Relaxed structures from a DFT study of the reaction SiH4(g) → SiH3* + H* (dissociative adsorption) at the two atoms of the upper terrace's last dimer (bare Si and bare Si) on otherwise H-covered Si(001)-2×1 with rebonded SB steps

They can include metastable forms and reference structures, such as a clean host or a free molecule. Learned potentials proposed many of the starting structures, and made any amorphous part.

A slab (H94Si205), relaxed in r2SCAN+rVV10 with the first 128 atoms held:
299
Lattice="15.3748 0 0 0 30.7495 0 0 0 27.5" pbc="T T F"
H 1.922 0.789 6
H 5.766 0.789 6
H 9.609 0.789 6
H 13.453 0.789 6
H 1.922 3.055 6
H 5.766 3.055 6
H 9.609 3.055 6
H 13.453 3.055 6
H 1.922 4.633 6
H 5.766 4.633 6
H 9.609 4.633 6
H 13.453 4.633 6
H 1.922 6.899 6
H 5.766 6.899 6
H 9.609 6.899 6
H 13.453 6.899 6
H 1.922 8.476 6
H 5.766 8.476 6
H 9.609 8.476 6
H 13.453 8.476 6
H 1.922 10.742 6
H 5.766 10.742 6
H 9.609 10.742 6
H 13.453 10.742 6
H 1.922 12.32 6
H 5.766 12.32 6
H 9.609 12.32 6
H 13.453 12.32 6
H 1.922 14.586 6
H 5.766 14.586 6
H 9.609 14.586 6
H 13.453 14.586 6
H 1.922 16.164 6
H 5.766 16.164 6
H 9.609 16.164 6
H 13.453 16.164 6
H 1.922 18.43 6
H 5.766 18.43 6
H 9.609 18.43 6
H 13.453 18.43 6
H 1.922 20.007 6
H 5.766 20.007 6
H 9.609 20.007 6
H 13.453 20.007 6
H 1.922 22.273 6
H 5.766 22.273 6
H 9.609 22.273 6
H 13.453 22.273 6
H 1.922 23.851 6
H 5.766 23.851 6
H 9.609 23.851 6
H 13.453 23.851 6
H 1.922 26.117 6
H 5.766 26.117 6
H 9.609 26.117 6
H 13.453 26.117 6
H 1.922 27.695 6
H 5.766 27.695 6
H 9.609 27.695 6
H 13.453 27.695 6
H 1.922 29.961 6
H 5.766 29.961 6
H 9.609 29.961 6
H 13.453 29.961 6
Si 1.922 1.922 6.968
Si 5.766 1.922 6.968
Si 9.609 1.922 6.968
Si 13.453 1.922 6.968
Si 1.922 5.766 6.968
Si 5.766 5.766 6.968
Si 9.609 5.766 6.968
Si 13.453 5.766 6.968
Si 1.922 9.609 6.968
Si 5.766 9.609 6.968
Si 9.609 9.609 6.968
Si 13.453 9.609 6.968
Si 1.922 13.453 6.968
Si 5.766 13.453 6.968
Si 9.609 13.453 6.968
Si 13.453 13.453 6.968
Si 1.922 17.297 6.968
Si 5.766 17.297 6.968
Si 9.609 17.297 6.968
Si 13.453 17.297 6.968
Si 1.922 21.14 6.968
Si 5.766 21.14 6.968
Si 9.609 21.14 6.968
Si 13.453 21.14 6.968
Si 1.922 24.984 6.968
Si 5.766 24.984 6.968
Si 9.609 24.984 6.968
Si 13.453 24.984 6.968
Si 1.922 28.828 6.968
Si 5.766 28.828 6.968
Si 9.609 28.828 6.968
Si 13.453 28.828 6.968
Si 0 1.922 8.327
Si 3.844 1.922 8.327
Si 7.687 1.922 8.327
Si 11.531 1.922 8.327
Si 0 5.766 8.327
Si 3.844 5.766 8.327
Si 7.687 5.766 8.327
Si 11.531 5.766 8.327
Si 0 9.609 8.327
Si 3.844 9.609 8.327
Si 7.687 9.609 8.327
Si 11.531 9.609 8.327
Si 0 13.453 8.327
Si 3.844 13.453 8.327
Si 7.687 13.453 8.327
Si 11.531 13.453 8.327
Si 0 17.297 8.327
Si 3.844 17.297 8.327
Si 7.687 17.297 8.327
Si 11.531 17.297 8.327
Si 0 21.14 8.327
Si 3.844 21.14 8.327
Si 7.687 21.14 8.327
Si 11.531 21.14 8.327
Si 0 24.984 8.327
Si 3.844 24.984 8.327
Si 7.687 24.984 8.327
Si 11.531 24.984 8.327
Si 0 28.828 8.327
Si 3.844 28.828 8.327
Si 7.687 28.828 8.327
Si 11.531 28.828 8.327
Si 0 3.843 9.63
Si 3.844 3.843 9.63
Si 7.688 3.843 9.63
Si 11.531 3.843 9.63
Si 3.859 11.526 9.616
Si 7.659 11.524 9.611
Si 11.542 11.526 9.616
Si 15.35 11.526 9.617
Si 3.863 26.911 9.615
Si 7.668 26.911 9.615
Si 11.551 26.911 9.615
Si 15.356 26.911 9.615
Si 3.874 15.38 9.674
Si 7.673 15.379 9.675
Si 11.554 15.381 9.671
Si 15.35 15.381 9.671
Si 3.875 19.22 9.711
Si 7.653 19.221 9.708
Si 11.563 19.221 9.708
Si 15.34 19.218 9.712
Si 3.869 23.057 9.669
Si 7.663 23.057 9.668
Si 11.557 23.058 9.667
Si 15.351 23.057 9.668
Si -0.001 7.716 9.793
Si 3.843 7.716 9.791
Si 7.687 7.716 9.793
Si 11.536 7.715 9.791
Si 3.846 30.719 9.794
Si 7.685 30.719 9.794
Si 11.533 30.719 9.794
Si 15.373 30.719 9.794
Si 1.922 3.843 10.944
Si 5.766 3.841 10.944
Si 9.61 3.84 10.944
Si 13.453 3.842 10.944
Si 1.918 11.496 10.869
Si 9.595 11.484 10.862
Si 9.61 23.066 10.95
Si 1.922 26.94 10.869
Si 9.61 26.946 10.867
Si 5.761 11.574 10.958
Si 13.446 11.574 10.959
Si 1.924 15.381 10.955
Si 9.617 15.377 10.971
Si 1.921 19.219 11.007
Si 9.608 19.235 10.999
Si 1.922 23.057 10.953
Si 5.766 26.859 10.957
Si 13.454 26.859 10.957
Si 5.775 15.427 11.082
Si 13.451 15.43 11.077
Si 5.766 23.012 11.073
Si 13.454 23.013 11.071
Si 9.614 7.746 11.23
Si 1.922 7.755 11.233
Si 5.762 7.767 11.236
Si 13.455 7.772 11.242
Si 5.764 19.224 11.174
Si 13.449 19.222 11.177
Si 1.922 30.679 11.233
Si 5.765 30.66 11.244
Si 9.61 30.681 11.232
Si 13.454 30.66 11.244
Si 1.92 13.392 12.163
Si 9.611 13.381 12.177
Si 1.923 25.044 12.161
Si 9.61 25.051 12.159
Si 5.758 13.462 12.345
Si 13.453 13.467 12.338
Si 1.922 17.27 12.305
Si 9.618 17.283 12.307
Si 1.922 21.169 12.304
Si 9.612 21.182 12.299
Si 5.767 24.97 12.339
Si 13.453 24.97 12.337
Si 1.922 2.009 12.428
Si 5.766 2.002 12.426
Si 9.61 2.008 12.429
Si 13.454 2.002 12.426
Si 1.922 5.676 12.429
Si 5.765 5.68 12.425
Si 9.611 5.672 12.427
Si 13.453 5.681 12.426
Si 1.921 9.846 12.524
Si 9.624 9.831 12.51
Si 5.756 9.862 12.549
Si 1.922 28.589 12.525
Si 9.61 28.594 12.522
Si 13.456 9.87 12.557
Si 5.758 17.28 12.56
Si 13.45 17.276 12.562
Si 5.767 21.17 12.559
Si 13.453 21.171 12.555
Si 5.765 28.56 12.557
Si 13.454 28.56 12.558
Si -0.001 2.637 13.641
Si 3.845 2.637 13.641
Si 7.686 2.637 13.641
Si 11.534 2.636 13.642
Si -0.001 5.048 13.642
Si 3.845 5.047 13.642
Si 7.687 5.048 13.64
Si 11.534 5.046 13.642
Si 0.06 13.129 13.566
Si 3.775 13.127 13.575
Si 7.73 13.051 13.571
Si 11.477 13.121 13.575
Si 0.063 25.305 13.567
Si 3.782 25.305 13.567
Si 7.751 25.317 13.565
Si 11.47 25.314 13.565
Si 0.023 10.63 13.735
Si 3.818 10.627 13.737
Si 7.713 10.566 13.723
Si 11.518 10.622 13.736
Si 0.024 27.804 13.736
Si 3.82 27.804 13.736
Si 7.712 27.811 13.733
Si 11.508 27.809 13.734
Si 0.114 17.184 13.803
Si 3.723 17.182 13.812
Si 11.416 17.192 13.821
Si 7.796 17.258 13.809
Si 0.115 21.259 13.803
Si 3.728 21.258 13.805
Si 7.809 21.286 13.802
Si 11.416 21.277 13.802
Si 8.616 15.083 14.477
Si 0.7 15.066 14.896
Si 3.118 15.065 14.9
Si 10.838 15.081 14.867
Si 0.712 23.372 14.901
Si 3.132 23.372 14.901
Si 8.402 23.393 14.9
Si 10.822 23.387 14.9
H 0 2.111 15.039
H 3.844 2.111 15.039
H 7.687 2.111 15.039
H 11.533 2.109 15.039
H -0.001 5.574 15.039
H 3.845 5.574 15.039
H 7.687 5.575 15.038
H 11.532 5.573 15.039
Si 0.711 19.221 14.981
Si 3.126 19.222 14.985
Si 10.833 19.248 14.987
Si 8.421 19.275 14.995
H 0.039 10.14 15.145
H 3.805 10.132 15.145
H 7.729 10.095 15.138
H 11.489 10.119 15.141
H 0.04 28.295 15.145
H 3.805 28.295 15.145
H 7.728 28.302 15.143
H 11.492 28.301 15.143
H 0.219 15.066 16.31
H 3.58 15.065 16.322
H 5.74 17.068 16.264
H 0.227 23.371 16.314
H 3.616 23.371 16.314
H 7.913 23.385 16.312
H 11.311 23.383 16.312
H 0.217 19.221 16.391
H 3.617 19.222 16.395
H 7.912 19.259 16.398
H 11.321 19.251 16.398
H 6.33 14.765 16.704
Si 6.319 16.138 17.266
H 7.709 16.552 17.574
H 5.498 16.166 18.5

A slab (H94Si205), relaxed in r2SCAN+rVV10 with the first 128 atoms held:
299
Lattice="15.3748 0 0 0 30.7495 0 0 0 27.5" pbc="T T F"
H 1.922 0.789 6
H 5.766 0.789 6
H 9.609 0.789 6
H 13.453 0.789 6
H 1.922 3.055 6
H 5.766 3.055 6
H 9.609 3.055 6
H 13.453 3.055 6
H 1.922 4.633 6
H 5.766 4.633 6
H 9.609 4.633 6
H 13.453 4.633 6
H 1.922 6.899 6
H 5.766 6.899 6
H 9.609 6.899 6
H 13.453 6.899 6
H 1.922 8.476 6
H 5.766 8.476 6
H 9.609 8.476 6
H 13.453 8.476 6
H 1.922 10.742 6
H 5.766 10.742 6
H 9.609 10.742 6
H 13.453 10.742 6
H 1.922 12.32 6
H 5.766 12.32 6
H 9.609 12.32 6
H 13.453 12.32 6
H 1.922 14.586 6
H 5.766 14.586 6
H 9.609 14.586 6
H 13.453 14.586 6
H 1.922 16.164 6
H 5.766 16.164 6
H 9.609 16.164 6
H 13.453 16.164 6
H 1.922 18.43 6
H 5.766 18.43 6
H 9.609 18.43 6
H 13.453 18.43 6
H 1.922 20.007 6
H 5.766 20.007 6
H 9.609 20.007 6
H 13.453 20.007 6
H 1.922 22.273 6
H 5.766 22.273 6
H 9.609 22.273 6
H 13.453 22.273 6
H 1.922 23.851 6
H 5.766 23.851 6
H 9.609 23.851 6
H 13.453 23.851 6
H 1.922 26.117 6
H 5.766 26.117 6
H 9.609 26.117 6
H 13.453 26.117 6
H 1.922 27.695 6
H 5.766 27.695 6
H 9.609 27.695 6
H 13.453 27.695 6
H 1.922 29.961 6
H 5.766 29.961 6
H 9.609 29.961 6
H 13.453 29.961 6
Si 1.922 1.922 6.968
Si 5.766 1.922 6.968
Si 9.609 1.922 6.968
Si 13.453 1.922 6.968
Si 1.922 5.766 6.968
Si 5.766 5.766 6.968
Si 9.609 5.766 6.968
Si 13.453 5.766 6.968
Si 1.922 9.609 6.968
Si 5.766 9.609 6.968
Si 9.609 9.609 6.968
Si 13.453 9.609 6.968
Si 1.922 13.453 6.968
Si 5.766 13.453 6.968
Si 9.609 13.453 6.968
Si 13.453 13.453 6.968
Si 1.922 17.297 6.968
Si 5.766 17.297 6.968
Si 9.609 17.297 6.968
Si 13.453 17.297 6.968
Si 1.922 21.14 6.968
Si 5.766 21.14 6.968
Si 9.609 21.14 6.968
Si 13.453 21.14 6.968
Si 1.922 24.984 6.968
Si 5.766 24.984 6.968
Si 9.609 24.984 6.968
Si 13.453 24.984 6.968
Si 1.922 28.828 6.968
Si 5.766 28.828 6.968
Si 9.609 28.828 6.968
Si 13.453 28.828 6.968
Si 0 1.922 8.327
Si 3.844 1.922 8.327
Si 7.687 1.922 8.327
Si 11.531 1.922 8.327
Si 0 5.766 8.327
Si 3.844 5.766 8.327
Si 7.687 5.766 8.327
Si 11.531 5.766 8.327
Si 0 9.609 8.327
Si 3.844 9.609 8.327
Si 7.687 9.609 8.327
Si 11.531 9.609 8.327
Si 0 13.453 8.327
Si 3.844 13.453 8.327
Si 7.687 13.453 8.327
Si 11.531 13.453 8.327
Si 0 17.297 8.327
Si 3.844 17.297 8.327
Si 7.687 17.297 8.327
Si 11.531 17.297 8.327
Si 0 21.14 8.327
Si 3.844 21.14 8.327
Si 7.687 21.14 8.327
Si 11.531 21.14 8.327
Si 0 24.984 8.327
Si 3.844 24.984 8.327
Si 7.687 24.984 8.327
Si 11.531 24.984 8.327
Si 0 28.828 8.327
Si 3.844 28.828 8.327
Si 7.687 28.828 8.327
Si 11.531 28.828 8.327
Si 0 3.843 9.63
Si 3.843 3.843 9.63
Si 7.687 3.843 9.63
Si 11.53 3.843 9.63
Si 3.868 11.527 9.617
Si 7.675 11.526 9.616
Si 11.559 11.523 9.611
Si 15.36 11.526 9.616
Si 3.862 26.911 9.615
Si 7.667 26.911 9.615
Si 11.551 26.911 9.615
Si 15.355 26.911 9.615
Si 3.869 15.381 9.671
Si 7.664 15.381 9.671
Si 11.545 15.38 9.676
Si 15.345 15.38 9.674
Si 3.879 19.218 9.712
Si 7.656 19.221 9.709
Si 11.566 19.221 9.708
Si 15.344 19.22 9.711
Si 3.867 23.057 9.668
Si 7.661 23.058 9.667
Si 11.556 23.057 9.668
Si 15.35 23.057 9.669
Si 0.001 7.715 9.791
Si 3.845 7.716 9.793
Si 7.683 7.715 9.791
Si 11.531 7.716 9.793
Si 3.845 30.719 9.794
Si 7.685 30.719 9.794
Si 11.533 30.719 9.794
Si 15.373 30.719 9.794
Si 1.922 3.843 10.944
Si 5.765 3.842 10.944
Si 9.609 3.84 10.944
Si 13.453 3.841 10.944
Si 1.926 11.496 10.869
Si 9.622 11.483 10.86
Si 9.608 23.067 10.949
Si 1.921 26.94 10.869
Si 9.609 26.946 10.867
Si 5.772 11.575 10.96
Si 13.457 11.574 10.957
Si 1.92 15.381 10.955
Si 9.601 15.376 10.972
Si 1.923 19.219 11.007
Si 9.611 19.234 11
Si 1.921 23.057 10.953
Si 5.765 26.86 10.957
Si 13.453 26.859 10.957
Si 5.768 15.429 11.078
Si 13.443 15.427 11.082
Si 5.764 23.013 11.071
Si 13.453 23.012 11.073
Si 9.604 7.746 11.23
Si 1.922 7.755 11.233
Si 5.763 7.772 11.242
Si 13.456 7.767 11.236
Si 5.769 19.222 11.177
Si 13.454 19.225 11.173
Si 1.922 30.679 11.233
Si 5.765 30.66 11.244
Si 9.609 30.681 11.232
Si 13.453 30.66 11.244
Si 1.924 13.392 12.162
Si 9.607 13.379 12.175
Si 1.921 25.044 12.161
Si 9.608 25.051 12.159
Si 5.765 13.467 12.34
Si 13.459 13.462 12.344
Si 1.922 17.27 12.305
Si 9.601 17.282 12.309
Si 1.921 21.169 12.305
Si 9.607 21.182 12.299
Si 5.765 24.97 12.337
Si 13.451 24.97 12.339
Si 1.922 2.009 12.428
Si 5.765 2.002 12.426
Si 9.609 2.008 12.429
Si 13.453 2.002 12.426
Si 1.922 5.676 12.429
Si 5.765 5.681 12.426
Si 9.608 5.671 12.427
Si 13.453 5.68 12.425
Si 1.923 9.846 12.524
Si 9.595 9.83 12.51
Si 13.462 9.862 12.549
Si 1.921 28.589 12.525
Si 9.608 28.594 12.522
Si 5.762 9.869 12.557
Si 5.768 17.276 12.563
Si 13.46 17.281 12.559
Si 5.765 21.172 12.555
Si 13.451 21.17 12.559
Si 5.764 28.56 12.557
Si 13.454 28.56 12.557
Si 3.845 2.637 13.641
Si 7.685 2.635 13.642
Si 11.532 2.636 13.641
Si 15.373 2.637 13.641
Si -0.001 5.047 13.642
Si 3.845 5.048 13.642
Si 7.685 5.046 13.642
Si 11.532 5.047 13.64
Si 0.067 13.126 13.573
Si 3.783 13.13 13.568
Si 7.743 13.119 13.575
Si 11.487 13.052 13.569
Si 0.062 25.305 13.567
Si 3.781 25.305 13.567
Si 7.749 25.314 13.565
Si 11.467 25.317 13.565
Si 0.025 10.626 13.736
Si 3.82 10.63 13.736
Si 7.701 10.621 13.737
Si 11.505 10.566 13.722
Si 0.023 27.804 13.736
Si 3.82 27.804 13.736
Si 7.711 27.809 13.733
Si 11.506 27.811 13.733
Si 0.12 17.183 13.81
Si 3.729 17.183 13.804
Si 7.802 17.194 13.822
Si 11.423 17.26 13.811
Si 0.115 21.258 13.806
Si 3.729 21.259 13.803
Si 7.802 21.279 13.801
Si 11.41 21.288 13.801
Si 10.606 15.086 14.477
Si 0.721 15.066 14.896
Si 3.138 15.067 14.898
Si 8.386 15.081 14.862
Si 0.712 23.372 14.901
Si 3.132 23.372 14.901
Si 8.396 23.388 14.9
Si 10.816 23.394 14.9
H -0.001 2.11 15.039
H 3.844 2.111 15.039
H 7.686 2.108 15.039
H 11.532 2.111 15.039
H 3.844 5.574 15.039
H 7.687 5.573 15.039
H 11.531 5.575 15.038
H 15.373 5.574 15.039
Si 0.718 19.221 14.985
Si 3.132 19.222 14.981
Si 8.386 19.252 14.987
Si 10.797 19.279 14.995
H 0.039 10.133 15.145
H 3.804 10.138 15.145
H 7.73 10.118 15.142
H 11.489 10.094 15.138
H 0.039 28.296 15.145
H 3.804 28.295 15.145
H 7.727 28.301 15.143
H 11.491 28.303 15.142
H 0.255 15.064 16.317
H 3.609 15.069 16.315
H 13.521 17.171 16.288
H 0.228 23.371 16.315
H 3.617 23.371 16.314
H 7.907 23.383 16.311
H 11.305 23.385 16.312
H 0.226 19.22 16.396
H 3.627 19.221 16.391
H 7.896 19.255 16.398
H 11.304 19.262 16.398
H 12.832 14.891 16.688
Si 13.005 16.227 17.311
H 11.696 16.711 17.809
H 13.974 16.131 18.429

A slab (H94Si205), relaxed in r2SCAN+rVV10 with the first 128 atoms held:
299
Lattice="15.3748 0 0 0 30.7495 0 0 0 27.5" pbc="T T F"
H 1.922 0.789 6
H 5.766 0.789 6
H 9.609 0.789 6
H 13.453 0.789 6
H 1.922 3.055 6
H 5.766 3.055 6
H 9.609 3.055 6
H 13.453 3.055 6
H 1.922 4.633 6
H 5.766 4.633 6
H 9.609 4.633 6
H 13.453 4.633 6
H 1.922 6.899 6
H 5.766 6.899 6
H 9.609 6.899 6
H 13.453 6.899 6
H 1.922 8.476 6
H 5.766 8.476 6
H 9.609 8.476 6
H 13.453 8.476 6
H 1.922 10.742 6
H 5.766 10.742 6
H 9.609 10.742 6
H 13.453 10.742 6
H 1.922 12.32 6
H 5.766 12.32 6
H 9.609 12.32 6
H 13.453 12.32 6
H 1.922 14.586 6
H 5.766 14.586 6
H 9.609 14.586 6
H 13.453 14.586 6
H 1.922 16.164 6
H 5.766 16.164 6
H 9.609 16.164 6
H 13.453 16.164 6
H 1.922 18.43 6
H 5.766 18.43 6
H 9.609 18.43 6
H 13.453 18.43 6
H 1.922 20.007 6
H 5.766 20.007 6
H 9.609 20.007 6
H 13.453 20.007 6
H 1.922 22.273 6
H 5.766 22.273 6
H 9.609 22.273 6
H 13.453 22.273 6
H 1.922 23.851 6
H 5.766 23.851 6
H 9.609 23.851 6
H 13.453 23.851 6
H 1.922 26.117 6
H 5.766 26.117 6
H 9.609 26.117 6
H 13.453 26.117 6
H 1.922 27.695 6
H 5.766 27.695 6
H 9.609 27.695 6
H 13.453 27.695 6
H 1.922 29.961 6
H 5.766 29.961 6
H 9.609 29.961 6
H 13.453 29.961 6
Si 1.922 1.922 6.968
Si 5.766 1.922 6.968
Si 9.609 1.922 6.968
Si 13.453 1.922 6.968
Si 1.922 5.766 6.968
Si 5.766 5.766 6.968
Si 9.609 5.766 6.968
Si 13.453 5.766 6.968
Si 1.922 9.609 6.968
Si 5.766 9.609 6.968
Si 9.609 9.609 6.968
Si 13.453 9.609 6.968
Si 1.922 13.453 6.968
Si 5.766 13.453 6.968
Si 9.609 13.453 6.968
Si 13.453 13.453 6.968
Si 1.922 17.297 6.968
Si 5.766 17.297 6.968
Si 9.609 17.297 6.968
Si 13.453 17.297 6.968
Si 1.922 21.14 6.968
Si 5.766 21.14 6.968
Si 9.609 21.14 6.968
Si 13.453 21.14 6.968
Si 1.922 24.984 6.968
Si 5.766 24.984 6.968
Si 9.609 24.984 6.968
Si 13.453 24.984 6.968
Si 1.922 28.828 6.968
Si 5.766 28.828 6.968
Si 9.609 28.828 6.968
Si 13.453 28.828 6.968
Si 0 1.922 8.327
Si 3.844 1.922 8.327
Si 7.687 1.922 8.327
Si 11.531 1.922 8.327
Si 0 5.766 8.327
Si 3.844 5.766 8.327
Si 7.687 5.766 8.327
Si 11.531 5.766 8.327
Si 0 9.609 8.327
Si 3.844 9.609 8.327
Si 7.687 9.609 8.327
Si 11.531 9.609 8.327
Si 0 13.453 8.327
Si 3.844 13.453 8.327
Si 7.687 13.453 8.327
Si 11.531 13.453 8.327
Si 0 17.297 8.327
Si 3.844 17.297 8.327
Si 7.687 17.297 8.327
Si 11.531 17.297 8.327
Si 0 21.14 8.327
Si 3.844 21.14 8.327
Si 7.687 21.14 8.327
Si 11.531 21.14 8.327
Si 0 24.984 8.327
Si 3.844 24.984 8.327
Si 7.687 24.984 8.327
Si 11.531 24.984 8.327
Si 0 28.828 8.327
Si 3.844 28.828 8.327
Si 7.687 28.828 8.327
Si 11.531 28.828 8.327
Si 0 3.843 9.63
Si 3.843 3.843 9.63
Si 7.687 3.843 9.63
Si 11.531 3.843 9.63
Si 3.868 11.526 9.617
Si 7.675 11.526 9.616
Si 11.558 11.524 9.611
Si 15.359 11.526 9.616
Si 3.863 26.911 9.615
Si 7.667 26.911 9.615
Si 11.551 26.911 9.615
Si 15.355 26.911 9.615
Si 3.869 15.381 9.671
Si 7.665 15.381 9.671
Si 11.546 15.38 9.675
Si 15.345 15.38 9.674
Si 3.878 19.219 9.712
Si 7.656 19.221 9.709
Si 11.566 19.221 9.708
Si 15.343 19.22 9.711
Si 3.867 23.057 9.668
Si 7.661 23.058 9.667
Si 11.556 23.057 9.668
Si 15.35 23.057 9.669
Si 0.001 7.715 9.791
Si 3.845 7.716 9.793
Si 7.683 7.715 9.791
Si 11.531 7.716 9.793
Si 3.845 30.719 9.794
Si 7.685 30.72 9.794
Si 11.533 30.719 9.794
Si 15.373 30.719 9.794
Si 1.922 3.843 10.944
Si 5.765 3.842 10.944
Si 9.609 3.84 10.944
Si 13.453 3.841 10.944
Si 1.925 11.496 10.869
Si 9.621 11.483 10.861
Si 9.608 23.067 10.949
Si 1.921 26.94 10.869
Si 9.609 26.946 10.867
Si 5.772 11.574 10.959
Si 13.457 11.574 10.958
Si 1.92 15.381 10.955
Si 9.602 15.376 10.972
Si 1.923 19.219 11.007
Si 9.611 19.234 11
Si 1.921 23.057 10.953
Si 5.765 26.86 10.957
Si 13.453 26.859 10.957
Si 5.768 15.43 11.077
Si 13.443 15.427 11.082
Si 5.764 23.013 11.071
Si 13.453 23.012 11.073
Si 9.605 7.746 11.23
Si 1.922 7.755 11.233
Si 5.763 7.772 11.242
Si 13.456 7.767 11.236
Si 5.769 19.223 11.176
Si 13.454 19.224 11.174
Si 1.922 30.679 11.233
Si 5.765 30.66 11.244
Si 9.609 30.681 11.232
Si 13.453 30.66 11.244
Si 1.923 13.392 12.162
Si 9.608 13.379 12.175
Si 1.921 25.044 12.161
Si 9.608 25.052 12.159
Si 5.765 13.467 12.338
Si 13.46 13.462 12.344
Si 1.922 17.27 12.305
Si 9.602 17.282 12.309
Si 1.921 21.169 12.305
Si 9.607 21.182 12.299
Si 5.765 24.97 12.337
Si 13.451 24.97 12.339
Si 1.922 2.009 12.428
Si 5.765 2.002 12.426
Si 9.609 2.008 12.429
Si 13.453 2.002 12.426
Si 1.922 5.676 12.429
Si 5.765 5.681 12.426
Si 9.608 5.671 12.427
Si 13.453 5.68 12.426
Si 1.923 9.846 12.524
Si 9.596 9.83 12.51
Si 13.462 9.862 12.55
Si 1.921 28.589 12.525
Si 9.608 28.595 12.522
Si 5.762 9.869 12.556
Si 5.768 17.277 12.562
Si 13.46 17.28 12.56
Si 5.766 21.172 12.555
Si 13.451 21.17 12.559
Si 5.764 28.56 12.557
Si 13.454 28.56 12.557
Si -0.002 2.637 13.642
Si 3.845 2.637 13.642
Si 7.685 2.635 13.642
Si 11.533 2.636 13.641
Si -0.001 5.047 13.642
Si 3.845 5.048 13.642
Si 7.685 5.046 13.642
Si 11.532 5.047 13.641
Si 0.068 13.127 13.574
Si 3.783 13.129 13.567
Si 7.742 13.116 13.574
Si 11.487 13.053 13.569
Si 0.062 25.305 13.567
Si 3.781 25.305 13.567
Si 7.749 25.315 13.565
Si 11.467 25.317 13.565
Si 0.025 10.627 13.737
Si 3.82 10.63 13.735
Si 7.701 10.619 13.736
Si 11.506 10.567 13.723
Si 0.023 27.804 13.736
Si 3.82 27.804 13.736
Si 7.711 27.809 13.733
Si 11.506 27.811 13.733
Si 0.12 17.183 13.812
Si 3.73 17.184 13.804
Si 7.801 17.198 13.822
Si 11.423 17.259 13.812
Si 0.115 21.258 13.806
Si 3.729 21.26 13.803
Si 7.802 21.279 13.801
Si 11.41 21.288 13.801
Si 10.615 15.085 14.488
Si 8.39 15.081 14.849
Si 0.724 15.066 14.899
Si 3.142 15.067 14.896
Si 0.712 23.372 14.901
Si 3.132 23.372 14.901
Si 8.397 23.389 14.9
Si 10.816 23.394 14.9
H -0.001 2.11 15.039
H 3.844 2.11 15.039
H 7.686 2.108 15.039
H 11.532 2.11 15.039
H 3.844 5.574 15.039
H 7.687 5.573 15.039
H 11.531 5.575 15.038
H 15.373 5.574 15.039
Si 0.719 19.222 14.985
Si 3.133 19.222 14.981
Si 8.387 19.253 14.988
Si 10.798 19.278 14.996
H 0.039 10.133 15.146
H 3.804 10.14 15.145
H 7.73 10.117 15.142
H 11.489 10.094 15.138
H 0.039 28.296 15.145
H 3.804 28.295 15.145
H 7.727 28.301 15.143
H 11.491 28.303 15.142
H 0.259 15.064 16.319
H 3.624 15.066 16.31
H 13.474 17.187 16.276
H 0.228 23.371 16.315
H 3.617 23.371 16.314
H 7.907 23.384 16.312
H 11.306 23.386 16.312
H 0.229 19.222 16.396
H 3.628 19.221 16.391
H 7.897 19.254 16.399
H 11.305 19.265 16.4
H 12.853 14.894 16.723
Si 12.949 16.256 17.306
H 11.602 16.705 17.73
H 13.868 16.236 18.468
